Crystal record: AgRhSnS4 (Imma)

The starting structure is a guess, made by putting other elements into another crystal's structure, and relaxing or resizing it with learned potentials.

Method
r2SCAN: meta-GGA DFT (our DFT code), gave the structure
G0W0@r2SCAN: many-body GW (VASP), at the r2SCAN geometry

Computing times, on virtual CPUs of a shared AMD EPYC server
Method | k-points | One run
r2SCAN (our DFT code) | 5×5×5 | 76 s on 1 CPU
r2SCAN+rVV10+SOC (our DFT code) | 5×5×5 | 67 s on 4 CPUs
TASK (VASP) | 5×5×5 | not given
PBE0-1/3 (VASP) | 3×3×3 | not given
HSE06 (our DFT code) | 3×3×3 | 51 s on 2 CPUs
G0W0@r2SCAN (VASP) | 2×2×2 | not given
evGW0@r2SCAN (VASP) | 2×2×2 | not given
One run is the wall time to compute the 14-atom cell from scratch, at fixed geometry with those k-points, plus any analysis of its bands, orbitals and charges, which differs between methods.

The G0W0@r2SCAN gap is rough, as its basis and k-mesh aren't fully converged. The formation energy's elemental references include the S8 molecule. For the thermal conductivity, force constants were fitted to randomly displaced supercells, with k-meshes of their own, for the phonons' Boltzmann equation with three-phonon, four-phonon and isotope scattering. The crystal is perfect, ordered and at its 0 K volume, and conduction and scattering by electrons are left out. With r2SCAN or PBEsol, half of about 90 measured crystals came within a fifth and nine in ten within a factor of 2, not counting the softest and most anharmonic, for which no value is given. Heat that tunnels between modes is added, by Wigner's formula. A learned potential lacks long-range dipole forces, and is typically 10 to 25% from DFT.

Structure
{"space_group": "Imma (No. 74)", "abc_angstrom": [7.309, 7.469, 10.411], "angles": [90, 90, 90], "sites": [["S", "8h", 0, 0.5409, 0.2434], ["S", "8i", 0.242, 0.75, 0.0204], ["Rh", "4d", 0.25, 0.25, 0.75], ["Ag", "4e", 0, 0.25, 0.3598], ["Sn", "4a", 0, 0, 0]]}

Stability
At 0 K, r2SCAN finds no imaginary vibration at the zone centre.

Properties
Property | r2SCAN | G0W0@r2SCAN
Band gap (eV) | 0.88 | 1.51
Formation energy (eV/atom) | −0.567 | n/a
Volume per atom (Å³) | 20.30 | n/a
Mean lattice thermal conductivity at 300 K (W/(m K)) | 4.29 | n/a

In r2SCAN the gap is indirect; the valence edge is mainly S p and Rh d. The self-consistent evGW0@r2SCAN in the program VASP gives a band gap of 1.60 eV. PBE0-1/3 typically makes a semiconductor's gap 1.1 eV too wide. The hybrid PBE0-1/3 in the program VASP disagrees on the band gap, giving 2.99 eV.